Relaxed point defects in Sb2SeBr4 (P1)

Each is one defect in a periodic cell, named by the atoms that it adds and removes. Nearby atoms may have rearranged, and its site needn't be the most stable one. Unless it was free, the lattice is the bulk crystal's, which may come from another functional.

One Br vacancy (Br31Sb16Se8, charge +1), relaxed in r2SCAN+rVV10:
55
Lattice="5.835 -6.9374 -8.3416 -7.5907 -6.9696 -8.275 -6.2038 9.013 -8.2331" pbc="T T T"
Sb -5.257 -3.221 -20.239
Br -7.44 -1.979 -19.412
Br -6.143 -5.622 -19.321
Se -2.65 -6.944 -18.152
Se -3.957 -2.892 -18.042
Sb -3.416 -9.695 -16.948
Sb -4.484 -5.831 -16.619
Sb -7.119 2.066 -16.485
Sb -0.413 2.083 -16.523
Sb -5.784 -1.912 -16.414
Br -6.026 -7.947 -16.316
Br -8.684 -0.002 -16.251
Br -1.967 0.038 -16.269
Br -7.334 -3.955 -16.098
Br -0.632 -3.921 -16.075
Br -2.853 -6.583 -14.72
Br -5.389 1.322 -14.681
Br -4.144 -2.684 -14.562
Br -12.185 1.353 -14.56
Br -6.002 -5.765 -12.851
Br 0.768 -5.744 -12.899
Br -7.311 -1.488 -12.852
Br -4.681 -9.484 -12.821
Br -0.649 -1.464 -12.815
Br -8.543 2.202 -12.848
Br -1.954 2.199 -12.847
Sb -0.157 -8.124 -12.177
Sb -9.484 -0.147 -12.206
Sb -2.854 -0.221 -12.077
Sb -8.235 -4.46 -11.978
Sb -1.741 -4.278 -11.932
Sb -4.353 3.644 -11.868
Br -2.641 -6.665 -11.045
Br -3.883 -3.006 -10.956
Br 2.797 -2.937 -10.917
Br -5.315 1.318 -10.947
Br -6.511 5.027 -10.883
Se -5.784 -7.981 -9.753
Se 0.882 -7.975 -9.84
Se -7.119 -3.874 -9.753
Se -1.778 0.012 -9.759
Se -0.438 -3.968 -9.74
Se -3.047 4.007 -9.682
Sb -3.592 1.026 -8.184
Sb -2.263 -2.964 -8.137
Sb -4.878 5.012 -8.074
Br -5.176 -1.033 -7.941
Br -3.829 -4.985 -7.762
Br 2.978 -4.871 -7.779
Br -1.879 0.282 -6.35
Br -0.603 -3.714 -6.27
Br -3.26 4.224 -6.173
Br -3.795 -2.511 -4.527
Sb 0.693 -1.374 -3.752
Br -1.722 0.272 -2.684

One Br vacancy (Br31Sb16Se8, charge -1), relaxed in r2SCAN+rVV10:
55
Lattice="5.835 -6.9374 -8.3416 -7.5907 -6.9696 -8.275 -6.2038 9.013 -8.2331" pbc="T T T"
Sb -5.241 -2.925 -20.319
Br -6.066 -5.831 -19.182
Br -7.419 -1.902 -19.19
Se -2.662 -6.951 -18.113
Se -3.976 -2.911 -18.047
Sb -1.765 -13.866 -16.6
Sb -4.533 -5.916 -16.63
Sb -3.116 -9.9 -16.475
Sb -5.787 -1.919 -16.458
Br -8.669 0.142 -16.29
Br -1.958 0.062 -16.331
Br -6.021 -8.014 -16.195
Br -0.638 -3.927 -16.151
Sb -7.052 2.195 -16.227
Br -7.343 -3.948 -16.042
Br -2.769 -6.657 -14.724
Br -1.461 -10.619 -14.602
Br -4.146 -2.676 -14.573
Br -5.292 1.217 -14.589
Br -12.174 1.342 -14.588
Br 0.72 -5.707 -13.031
Br -5.912 -5.764 -12.857
Br -0.584 -1.449 -12.861
Br -4.601 -9.444 -12.809
Br -7.368 -1.548 -12.795
Br -8.615 2.215 -12.844
Br -1.919 2.167 -12.798
Sb -2.78 -0.362 -12.081
Sb -9.64 -0.115 -12.074
Sb -1.63 -4.718 -11.975
Sb -0.781 -7.621 -11.948
Sb -8.402 -4.219 -11.939
Sb -4.312 3.625 -11.935
Br -3.807 -2.997 -10.974
Br 2.845 -3.001 -10.999
Br -5.289 1.323 -10.965
Br -6.47 5.022 -10.966
Se 0.703 -7.737 -9.872
Se -5.758 -7.956 -9.803
Se -0.384 -4.117 -9.782
Se -1.721 -0.037 -9.75
Se -7.108 -3.935 -9.736
Se -3.041 4.018 -9.736
Sb -2.278 -3.016 -8.351
Sb -3.581 1.013 -8.26
Sb -4.918 5.033 -8.203
Br -3.787 -5.106 -7.963
Br -5.144 -1.035 -7.992
Br 2.95 -4.985 -7.792
Br -0.6 -3.675 -6.379
Br -1.985 0.278 -6.318
Br -3.297 4.299 -6.274
Br -3.808 -2.775 -4.539
Sb 0.758 -1.205 -3.856
Br -1.696 0.286 -2.721

One Se vacancy (Br32Sb16Se7, charge +2), loosely relaxed in r2SCAN+rVV10:
55
Lattice="5.835 -6.9374 -8.3416 -7.5907 -6.9696 -8.275 -6.2038 9.013 -8.2331" pbc="T T T"
Sb -7.939 -4.871 -24.626
Br -6.338 -5.723 -22.789
Sb -5.218 -3.264 -20.094
Br -7.393 -1.882 -19.183
Br -6.137 -5.651 -19.146
Se -2.61 -6.953 -17.945
Se -3.942 -2.925 -17.889
Sb -3.011 -9.578 -16.57
Sb -4.493 -5.883 -16.386
Sb -5.791 -1.933 -16.312
Br -6.036 -7.95 -16.212
Br -0.662 -4.051 -16.092
Br -8.681 0.035 -16.067
Br -2.031 0.119 -16.145
Br -7.327 -3.975 -15.958
Br -1.517 -10.435 -14.6
Br -2.798 -6.76 -14.566
Br -4.168 -2.672 -14.406
Br -5.462 1.447 -14.436
Sb -4.566 3.81 -13.586
Br 0.776 -5.631 -12.862
Br -0.407 -1.812 -12.867
Br -4.711 -9.501 -12.761
Br -5.94 -5.872 -12.682
Br -7.335 -1.476 -12.726
Br -1.959 2.372 -12.734
Br -8.605 2.18 -12.623
Sb -1.391 -4.133 -12.179
Sb -0.107 -8.288 -12.016
Sb -9.525 -0.221 -11.974
Sb -3.039 0.102 -11.957
Sb -8.395 -4.318 -11.861
Br 2.862 -2.992 -10.973
Br -2.554 -6.892 -10.885
Br -3.86 -2.897 -10.856
Br -5.083 1.258 -10.845
Br -6.394 4.921 -10.788
Se -0.438 -3.967 -9.778
Se 0.898 -7.899 -9.712
Se -7.103 -3.902 -9.666
Se -1.734 0.012 -9.707
Se -5.824 -8.083 -9.636
Br -3.057 4.156 -9.141
Sb -1.215 -6.823 -8.554
Sb -2.512 -2.838 -8.571
Sb -5.329 5.127 -8.415
Sb -3.563 1.015 -8.1
Br -3.844 -4.98 -7.808
Br -5.096 -1.062 -7.793
Br 2.707 -4.974 -7.713
Br -1.895 0.261 -6.24
Br -0.496 -3.884 -6.105
Br -3.715 -2.612 -4.383
Sb 0.673 -1.272 -3.71
Br -1.729 0.347 -2.564

One Se vacancy (Br32Sb16Se7, charge -2), relaxed in r2SCAN+rVV10:
55
Lattice="5.835 -6.9374 -8.3416 -7.5907 -6.9696 -8.275 -6.2038 9.013 -8.2331" pbc="T T T"
Sb -5.237 -3.248 -20.253
Br -6.113 -5.676 -19.313
Br -4.614 -9.524 -19.228
Br -7.429 -1.958 -19.153
Se -3.934 -2.874 -18.077
Se -2.529 -6.718 -18.014
Sb -3.003 -9.856 -16.603
Sb -4.441 -5.87 -16.448
Sb -5.741 -1.884 -16.449
Br -11.893 1.031 -16.35
Br -5.98 -7.914 -16.222
Br -0.551 -4.226 -16.074
Br -7.339 -3.894 -16.061
Br -8.559 0.013 -16.084
Br -1.957 -0.42 -15.868
Br -5.31 1.537 -14.654
Br -1.49 -10.681 -14.602
Br -2.908 -6.681 -14.508
Br -4.199 -2.782 -14.523
Br 0.515 -5.903 -13.038
Br -1.658 2.116 -12.998
Br -0.515 -1.761 -12.775
Br -8.642 2.441 -12.799
Br -6.118 -5.772 -12.731
Br -7.127 -1.164 -12.737
Br -4.744 -9.436 -12.473
Sb -2.773 -0.11 -12.205
Sb -0.406 -8.222 -12.089
Sb -7.991 -4.139 -12.129
Sb -9.453 -0.175 -11.968
Sb -1.758 -4.245 -11.924
Sb -4.028 4.148 -11.917
Br -4.972 1.177 -11.003
Br -2.706 -6.695 -10.857
Br -3.843 -2.94 -10.912
Br -6.377 4.873 -10.789
Se 0.876 -7.944 -9.858
Se -1.648 -0.041 -9.882
Se -0.37 -3.999 -9.763
Se -7.065 -4.165 -9.722
Se -2.944 4.071 -9.568
Sb 5.255 -7.306 -8.858
Sb -3.504 0.984 -8.377
Sb -0.886 -6.876 -8.239
Sb -2.176 -2.924 -8.159
Br -5.074 -1.084 -8.014
Sb -4.912 4.838 -7.994
Br 2.814 -4.69 -7.845
Br -3.763 -4.925 -7.749
Br -1.821 0.167 -6.494
Br -0.565 -3.646 -6.25
Br -3.229 4.134 -6.126
Br -4.071 -2.571 -4.674
Sb -0.879 -1.378 -3.087
Br -2.239 0.949 -3.056

One Se vacancy (Br32Sb16Se7, charge -1, atomic moments summing to 0.5 μB), loosely relaxed in r2SCAN+rVV10:
55
Lattice="5.835 -6.9374 -8.3416 -7.5907 -6.9696 -8.275 -6.2038 9.013 -8.2331" pbc="T T T"
Sb -5.2 -3.236 -20.272
Br -6.108 -5.689 -19.413
Br -4.659 -9.607 -19.215
Br -7.389 -2.009 -19.182
Se -3.922 -2.945 -18.075
Se -2.554 -6.8 -17.997
Sb -3.072 -9.877 -16.555
Sb -5.724 -1.916 -16.462
Sb -4.466 -5.908 -16.449
Br -11.749 1.07 -16.366
Sb -7.093 2.111 -16.432
Br -6.027 -7.938 -16.242
Br -0.599 -4.198 -16.083
Br -7.317 -3.922 -16.055
Br -2.029 -0.187 -16.129
Br -8.522 -0.042 -16.068
Br -1.487 -10.68 -14.61
Br -4.107 -2.737 -14.57
Br -5.335 1.488 -14.613
Br -2.945 -6.702 -14.506
Br 0.543 -5.873 -13.017
Br -1.756 2.164 -12.978
Br -0.6 -1.695 -12.851
Br -8.589 2.326 -12.792
Br -6.144 -5.668 -12.739
Br -7.129 -1.346 -12.688
Br -4.799 -9.462 -12.479
Sb -2.855 -0.09 -12.166
Sb -0.35 -8.196 -12.079
Sb -8.13 -4.097 -12.121
Sb -9.467 -0.191 -11.964
Sb -1.763 -4.227 -11.926
Sb -4.118 4.103 -11.922
Br -5.064 1.173 -10.97
Br -2.673 -6.708 -10.879
Br -3.861 -2.958 -10.903
Br -6.428 4.884 -10.79
Se -1.679 -0.025 -9.876
Se 0.873 -7.944 -9.821
Se -0.385 -3.982 -9.764
Se -7.109 -4.078 -9.747
Se -2.995 4.05 -9.583
Sb -3.543 0.97 -8.354
Sb -2.177 -2.908 -8.152
Br -5.089 -1.102 -7.966
Sb -4.932 4.819 -7.988
Br 2.861 -4.834 -7.843
Br -3.757 -4.9 -7.711
Br -1.826 0.222 -6.485
Br -0.559 -3.632 -6.242
Br -3.257 4.137 -6.128
Br -3.915 -2.514 -4.519
Sb -0.49 -1.2 -3.204
Br -2.25 0.815 -3.007
Sb -0.345 -0.19 -0.479

One Sb vacancy (Br32Sb15Se8, charge -3), relaxed in r2SCAN+rVV10:
55
Lattice="5.835 -6.9374 -8.3416 -7.5907 -6.9696 -8.275 -6.2038 9.013 -8.2331" pbc="T T T"
Sb -5.341 -2.856 -20.415
Br -6.121 -5.936 -19.265
Br -7.501 -1.883 -19.283
Se -2.73 -6.89 -18.092
Se -4.076 -2.903 -18.146
Se -5.191 0.659 -17.857
Sb -5.865 -1.721 -16.651
Sb -1.777 -13.821 -16.609
Sb -3.189 -9.837 -16.571
Sb -4.674 -5.788 -16.642
Sb -6.831 1.967 -16.48
Br -6.063 -7.978 -16.169
Br -1.887 0.096 -16.198
Br -7.391 -4.215 -16.089
Br -0.622 -3.876 -16.087
Br -8.645 0.101 -16.091
Br -2.887 -6.516 -14.751
Br -1.51 -10.465 -14.676
Br -4.091 -2.401 -14.732
Br -12.163 1.391 -14.583
Br -5.51 1.35 -14.28
Br -4.695 -9.494 -12.852
Br -5.964 -5.728 -12.829
Br 0.759 -5.722 -12.83
Br -7.337 -1.698 -12.819
Br -0.698 -1.497 -12.838
Br -8.706 2.288 -12.788
Br -1.96 2.299 -12.756
Sb -1.464 -4.706 -12.099
Sb -9.686 -0.065 -12.051
Sb -8.375 -4.172 -12.027
Sb -2.92 -0.427 -11.987
Sb -4.269 3.621 -11.931
Br -2.395 -6.899 -11.1
Br 2.84 -2.943 -11.022
Br -3.909 -2.799 -10.992
Br -6.505 5.1 -10.914
Br -5.26 1.355 -10.817
Se -0.353 -3.998 -9.857
Se -5.76 -7.93 -9.793
Se -7.154 -3.903 -9.772
Se -1.725 0.01 -9.726
Se -3.024 4.067 -9.721
Sb -2.23 -3.026 -8.335
Sb -4.909 5.086 -8.22
Sb -3.507 1.046 -8.133
Br -3.765 -5.078 -7.995
Br -5.175 -0.913 -7.936
Br 2.912 -4.968 -7.825
Br -0.603 -3.703 -6.367
Br -3.287 4.392 -6.267
Br -2.049 0.122 -6.174
Br -3.92 -2.737 -4.624
Sb 0.691 -1.22 -3.811
Br -1.671 0.232 -2.634

One Sb vacancy (Br32Sb15Se8, charge -2, atomic moments summing to 0.7 μB), loosely relaxed in r2SCAN+rVV10:
55
Lattice="5.835 -6.9374 -8.3416 -7.5907 -6.9696 -8.275 -6.2038 9.013 -8.2331" pbc="T T T"
Sb -5.279 -2.823 -20.322
Br -6.076 -5.883 -19.233
Br -7.405 -1.772 -19.172
Se -2.658 -6.909 -18.095
Se -4.022 -2.897 -18.047
Se -5.225 0.935 -17.833
Sb -4.521 -5.879 -16.579
Sb -3.141 -9.872 -16.523
Sb -5.871 -1.894 -16.496
Br -1.962 0.061 -16.254
Br -6.023 -7.988 -16.168
Br -0.631 -3.909 -16.165
Br -7.387 -4.034 -16.091
Br -8.743 0.027 -16.145
Br -2.808 -6.623 -14.693
Br -1.493 -10.574 -14.632
Br -4.148 -2.645 -14.611
Br -5.427 1.33 -14.626
Br -12.204 1.39 -14.59
Br -4.687 -9.506 -12.844
Br -5.977 -5.726 -12.841
Br 0.752 -5.627 -12.829
Br -7.346 -1.65 -12.792
Br -0.651 -1.561 -12.831
Br -8.656 2.267 -12.822
Br -1.953 2.305 -12.807
Sb -1.466 -4.639 -12.051
Sb -8.386 -4.184 -11.997
Sb -2.88 -0.421 -12.018
Sb -9.674 -0.065 -12.045
Sb -4.272 3.633 -11.996
Br -2.327 -6.951 -11.036
Br 2.857 -2.912 -10.998
Br -3.901 -2.775 -10.956
Br -5.281 1.309 -10.973
Br -6.516 5.107 -10.954
Se -5.798 -7.942 -9.801
Se -0.374 -4.011 -9.787
Se -7.138 -3.943 -9.759
Se -3.046 4.037 -9.771
Se -1.732 0.028 -9.745
Sb -0.943 -6.953 -8.337
Sb 5.779 -6.877 -8.336
Sb -2.253 -2.975 -8.289
Sb -4.917 5.063 -8.251
Sb -3.582 1.044 -8.208
Br -3.831 -5.003 -7.95
Br 2.914 -4.957 -7.859
Br -5.171 -0.964 -7.931
Br -0.63 -3.715 -6.344
Br -2.026 0.25 -6.262
Br -3.289 4.363 -6.311
Br -3.883 -2.658 -4.491
Sb 0.664 -1.24 -3.823
Br -1.699 0.233 -2.685

One interstitial Br atom (Br33Sb16Se8, charge +1), relaxed in r2SCAN+rVV10:
57
Lattice="5.835 -6.9374 -8.3416 -7.5907 -6.9696 -8.275 -6.2038 9.013 -8.2331" pbc="T T T"
Sb -5.173 -3.201 -20.126
Br -6.166 -5.575 -19.29
Br -7.33 -1.931 -19.203
Se -2.68 -6.951 -18.1
Se -3.891 -2.913 -17.922
Sb -3.541 -9.805 -16.867
Sb -4.499 -5.836 -16.572
Sb -0.429 2.026 -16.461
Sb -5.754 -1.915 -16.351
Br -1.979 -0.034 -16.364
Sb -7.003 2.057 -16.434
Br -6.117 -7.885 -16.304
Br -8.619 0.046 -16.214
Br -0.579 -3.938 -16.104
Br -7.334 -3.932 -16.045
Br -2.873 -6.574 -14.676
Br -12.188 1.054 -14.611
Br -5.372 1.279 -14.574
Br -4.159 -2.698 -14.453
Br -2.099 -10.3 -14.383
Br -4.827 -9.393 -12.875
Br -6.098 -5.735 -12.854
Br -1.907 2.095 -12.851
Br 0.727 -5.681 -12.834
Br -7.362 -1.488 -12.824
Br -0.709 -1.549 -12.847
Br -8.542 2.215 -12.803
Sb -0.082 -8.125 -12.106
Sb -2.877 -0.246 -12.08
Sb -9.524 -0.145 -12.133
Sb -8.472 -4.342 -12
Sb -1.811 -4.311 -11.967
Sb -4.382 3.698 -11.929
Br 2.702 -2.912 -11.056
Br -2.587 -6.73 -11.018
Br -6.527 4.975 -10.977
Br -3.96 -3.072 -10.884
Br -5.283 1.353 -10.943
Se 0.988 -7.964 -9.775
Se -5.86 -7.943 -9.801
Se -7.281 -3.871 -9.786
Se -0.462 -3.904 -9.804
Se -3.038 4.07 -9.776
Se -1.774 -0.063 -9.734
Sb -2.261 -2.823 -8.298
Sb -3.581 1.117 -8.21
Sb -4.867 5.036 -8.142
Br 2.731 -4.973 -7.933
Br -5.216 -0.866 -7.928
Br -3.582 -5.272 -7.829
Br -5.752 -4.282 -6.861
Br -0.62 -3.481 -6.374
Br -1.935 0.3 -6.345
Br -3.223 4.27 -6.274
Br -3.674 -2.453 -4.415
Sb 0.572 -1.209 -3.81
Br -1.818 0.336 -2.691

One interstitial Br atom (Br33Sb16Se8, charge -1), relaxed in r2SCAN+rVV10:
57
Lattice="5.835 -6.9374 -8.3416 -7.5907 -6.9696 -8.275 -6.2038 9.013 -8.2331" pbc="T T T"
Sb -5.212 -3.289 -20.317
Br -6.328 -5.621 -19.512
Br -7.496 -1.989 -19.388
Se -4.033 -2.911 -18.043
Se -2.704 -6.848 -17.921
Sb -4.827 -5.713 -16.782
Sb -6.026 -1.738 -16.705
Br -1.87 -0.095 -16.387
Sb -2.94 -10.004 -16.281
Br -8.684 0.105 -16.153
Br -5.906 -8.032 -16.081
Br -7.388 -3.934 -15.909
Br -1.352 -11.36 -14.682
Br -3.434 -5.013 -14.739
Br -12.072 1.143 -14.699
Br -4.451 -1.745 -14.648
Br -1.855 -7.967 -14.523
Br -5.608 1.652 -14.426
Br -1.915 2.055 -12.986
Br -4.728 -9.559 -12.855
Br -0.609 -1.58 -12.92
Br -6.071 -5.919 -12.849
Br 0.879 -5.896 -12.82
Br -8.698 2.192 -12.754
Br -7.359 -1.461 -12.682
Sb -0.19 -8.258 -12.111
Sb -2.79 -0.268 -12.079
Sb -1.569 -4.357 -12.005
Sb -9.551 -0.285 -11.888
Sb -4.298 3.682 -11.916
Sb -8.404 -4.327 -11.85
Br -2.565 -6.718 -11.063
Br -3.773 -3.126 -11.106
Br 2.892 -2.99 -10.916
Br -5.165 1.268 -10.939
Br -6.482 4.831 -10.924
Se -5.763 -8.067 -9.844
Se -0.294 -3.987 -9.792
Se -1.57 -0.045 -9.82
Se 0.983 -8.043 -9.667
Se -7.009 -4.019 -9.739
Se -2.935 4.009 -9.748
Sb -0.863 -6.854 -8.27
Sb -3.379 1.005 -8.268
Sb -2.161 -2.965 -8.243
Br -4.919 -1.067 -8.209
Sb -6.195 8.942 -8.227
Sb -4.764 4.979 -8.128
Br -3.737 -4.991 -7.849
Br 2.932 -5.036 -7.783
Br -6.257 2.919 -7.737
Br -0.609 -3.707 -6.293
Br -1.831 0.155 -6.346
Br -3.144 4.271 -6.217
Br -3.789 -2.612 -4.56
Sb 0.635 -1.314 -3.82
Br -1.752 0.251 -2.684

One interstitial Se atom (Br32Sb16Se9, charge -2), relaxed in r2SCAN+rVV10:
57
Lattice="5.835 -6.9374 -8.3416 -7.5907 -6.9696 -8.275 -6.2038 9.013 -8.2331" pbc="T T T"
Sb -4.758 -3.023 -20.476
Br -7.109 -2.358 -19.513
Br -5.799 -5.879 -19.367
Se -9.301 -0.187 -18.617
Se -2.505 -7.032 -18.047
Se -3.806 -2.958 -18.05
Sb -4.43 -5.949 -16.665
Sb -3.143 -9.896 -16.591
Sb -5.765 -2.01 -16.62
Br -6.01 -7.995 -16.345
Sb -7.098 1.935 -16.25
Br -7.32 -4.074 -16.194
Br -2.044 0.028 -16.208
Br -0.704 -3.9 -16.056
Br -8.508 -0.077 -15.393
Br -1.543 -10.612 -14.66
Br -2.824 -6.747 -14.716
Br -4.158 -2.676 -14.651
Br -5.19 1.34 -14.606
Br -12.224 1.513 -14.646
Br -5.124 -9.739 -13.134
Br -6.102 -5.897 -12.971
Br 0.748 -5.529 -12.88
Br -0.486 -1.15 -12.855
Br -2.066 2.466 -12.825
Br -7.105 -1.828 -12.653
Br -8.133 2.168 -12.587
Sb -1.274 -4.062 -12.216
Sb -9.35 -0.161 -12.078
Sb -8.38 -4.282 -11.995
Sb -2.85 -0.212 -12.018
Sb -4.451 3.633 -11.957
Sb -1.273 -8.401 -11.748
Br -2.724 -6.074 -11.284
Br 2.916 -2.871 -11.069
Br -3.81 -2.648 -11.009
Br -5.238 1.101 -10.858
Br -6.617 5.091 -10.855
Se 0.607 -8.041 -9.852
Se -5.925 -7.937 -9.833
Se -0.304 -3.864 -9.816
Se -7.125 -4.078 -9.747
Se -1.715 0.175 -9.737
Se -3.214 3.934 -9.722
Sb 5.649 -6.869 -8.35
Sb -2.23 -2.907 -8.351
Sb -3.636 1.058 -8.182
Sb -4.992 5.073 -8.178
Br -3.834 -4.92 -7.968
Br 2.848 -4.948 -7.93
Br -5.135 -1.029 -7.845
Br -0.656 -3.713 -6.393
Br -1.98 0.296 -6.277
Br -3.309 4.349 -6.293
Br -3.748 -2.657 -4.481
Sb 0.425 -1.288 -3.805
Br -1.872 0.258 -2.679

One interstitial Se atom (Br32Sb16Se9, charge -1, atomic moments summing to 0.7 μB), relaxed in r2SCAN+rVV10:
57
Lattice="5.835 -6.9374 -8.3416 -7.5907 -6.9696 -8.275 -6.2038 9.013 -8.2331" pbc="T T T"
Sb -4.836 -3.048 -20.427
Br -7.229 -2.336 -19.419
Br -5.842 -5.903 -19.344
Se -9.401 -0.198 -18.713
Se -2.506 -7.017 -18.046
Se -3.835 -2.945 -18.026
Sb -3.159 -9.9 -16.596
Sb -4.408 -5.947 -16.61
Sb -5.735 -2.018 -16.502
Br -6.007 -7.974 -16.316
Br -2.016 0.01 -16.229
Sb -7.051 2.053 -16.177
Br -7.29 -4.081 -16.138
Br -0.626 -3.887 -16.12
Br -8.563 0.091 -15.453
Br -1.549 -10.63 -14.669
Br -2.792 -6.724 -14.678
Br -4.093 -2.721 -14.603
Br -5.175 1.289 -14.574
Br -12.24 1.448 -14.636
Br -5.13 -9.754 -13.235
Br -6.078 -5.832 -12.934
Br 0.739 -5.521 -12.869
Br -2.052 2.409 -12.888
Br -0.514 -1.333 -12.845
Br -7.134 -1.81 -12.708
Br -8.242 2.275 -12.578
Sb -1.317 -4.127 -12.172
Sb -4.412 3.667 -12.061
Sb -8.347 -4.235 -12.018
Sb -2.866 -0.253 -12.008
Sb -9.417 -0.147 -12.041
Sb -1.16 -8.448 -11.759
Br -2.726 -6.251 -11.144
Br 2.903 -2.827 -11.093
Br -3.846 -2.687 -10.982
Br -5.2 1.148 -10.89
Br -6.584 5.114 -10.906
Se -5.939 -7.92 -9.851
Se 0.572 -8.035 -9.825
Se -7.132 -4.051 -9.751
Se -0.335 -3.885 -9.801
Se -1.683 0.135 -9.758
Se -3.132 4.003 -9.825
Sb 5.651 -6.877 -8.329
Sb -2.267 -2.901 -8.348
Sb -3.576 1.069 -8.2
Sb -4.928 5.096 -8.223
Br 2.841 -4.977 -7.984
Br -3.83 -4.941 -7.926
Br -5.117 -0.973 -7.851
Br -0.684 -3.657 -6.378
Br -3.229 4.362 -6.361
Br -1.962 0.295 -6.282
Br -3.799 -2.701 -4.483
Sb 0.407 -1.26 -3.828
Br -1.829 0.208 -2.692

One interstitial Sb atom (Br32Sb17Se8, charge +3), relaxed in r2SCAN+rVV10:
57
Lattice="5.835 -6.9374 -8.3416 -7.5907 -6.9696 -8.275 -6.2038 9.013 -8.2331" pbc="T T T"
Br -6.464 -5.443 -22.99
Sb -5.388 -3.335 -20.427
Br -7.516 -1.751 -19.259
Br -6.201 -5.633 -19.249
Sb -3.192 -0.412 -18.625
Se -2.645 -6.912 -18.068
Se -4.151 -2.873 -18.072
Sb -3.149 -9.906 -16.487
Sb -4.447 -5.986 -16.427
Sb -6.059 -1.902 -16.346
Sb -7.282 2.185 -16.325
Br -6.008 -8.012 -16.238
Br -0.666 -3.977 -16.182
Br -2.208 -0.007 -16.176
Br -7.469 -3.985 -16.102
Br -8.78 0.11 -16.051
Br -1.493 -10.697 -14.624
Br -2.75 -6.727 -14.639
Br -4.349 -2.676 -14.562
Br -5.588 1.342 -14.555
Br 0.622 -5.703 -12.965
Br -4.634 -9.528 -12.884
Br -5.896 -5.722 -12.879
Br -0.679 -1.644 -12.888
Br -8.815 2.333 -12.761
Br -1.976 2.255 -12.807
Br -7.367 -1.526 -12.73
Sb -0.455 -8.204 -12.177
Sb -1.63 -4.251 -12.091
Sb -8.3 -4.219 -12.007
Sb -9.663 -0.276 -11.979
Sb -2.946 -0.349 -11.98
Sb -4.229 3.542 -11.948
Br -2.562 -6.887 -11.03
Br -3.9 -2.89 -10.982
Br 2.899 -2.922 -11.035
Br -5.26 1.216 -10.959
Br -6.572 5.074 -11.006
Se 0.815 -7.82 -9.922
Se -0.382 -4.01 -9.862
Se -5.815 -7.97 -9.833
Se -7.072 -4.017 -9.706
Se -1.736 -0.027 -9.742
Se -3.055 4 -9.718
Sb -7.579 -6.702 -8.448
Sb -2.215 -2.968 -8.3
Sb -4.926 4.966 -8.157
Sb -3.558 1 -8.146
Br -3.746 -5.102 -7.96
Br 2.897 -4.96 -7.876
Br -5.129 -1.043 -7.921
Br -0.571 -3.836 -6.434
Br -1.895 0.223 -6.301
Br -3.312 4.269 -6.251
Br -3.889 -2.782 -4.754
Sb 0.81 -1.233 -3.944
Br -1.732 0.333 -2.764

One interstitial Sb atom (Br32Sb17Se8, charge +2, atomic moments summing to 0.5 μB), loosely relaxed in r2SCAN+rVV10:
57
Lattice="5.835 -6.9374 -8.3416 -7.5907 -6.9696 -8.275 -6.2038 9.013 -8.2331" pbc="T T T"
Sb -5.422 -3.274 -20.417
Br -6.163 -5.601 -19.267
Br -7.491 -1.946 -19.25
Sb -3.12 -0.398 -18.798
Se -2.628 -6.905 -18.087
Se -4.089 -2.839 -18.133
Sb -3.147 -9.917 -16.464
Sb -4.436 -5.957 -16.467
Sb -6.019 -1.881 -16.388
Br -6.013 -7.971 -16.267
Br -0.624 -3.989 -16.153
Br -2.133 0.002 -16.241
Sb -7.319 2.136 -16.248
Br -7.424 -3.977 -16.07
Br -8.783 0.008 -16.068
Br -2.756 -6.712 -14.661
Br -12.208 1.415 -14.698
Br -1.536 -10.71 -14.575
Br -4.275 -2.652 -14.612
Br -5.497 1.302 -14.587
Br -4.704 -9.482 -12.881
Br -5.977 -5.761 -12.906
Br 0.632 -5.794 -12.88
Br -1.824 2.034 -12.905
Br -0.653 -1.641 -12.841
Br -8.767 2.27 -12.829
Br -7.356 -1.498 -12.736
Sb -0.503 -8.067 -12.051
Sb -2.897 -0.249 -12.053
Sb -8.38 -4.172 -11.959
Sb -1.703 -4.167 -12.031
Sb -9.612 -0.187 -12.03
Sb -4.202 3.616 -11.946
Br -6.416 4.859 -11.061
Br -2.643 -6.789 -11.011
Br -3.9 -2.995 -10.982
Br 2.885 -2.912 -10.998
Br -5.205 1.261 -11.006
Se -5.864 -7.982 -9.854
Se 0.715 -7.903 -9.767
Se -0.45 -4.005 -9.804
Se -1.748 -0.044 -9.764
Se -7.107 -4.006 -9.701
Se -2.992 3.988 -9.707
Sb -7.604 -6.792 -8.378
Sb -2.271 -2.948 -8.251
Sb -3.571 0.993 -8.195
Sb -4.873 4.948 -8.156
Br -5.157 -1.045 -7.981
Br -3.863 -4.998 -7.874
Br 2.892 -4.96 -7.831
Br -0.602 -3.719 -6.384
Br -1.925 0.242 -6.321
Br -3.299 4.235 -6.223
Br -3.981 -2.712 -4.785
Sb 0.722 -1.202 -3.95
Br -1.806 0.408 -2.724
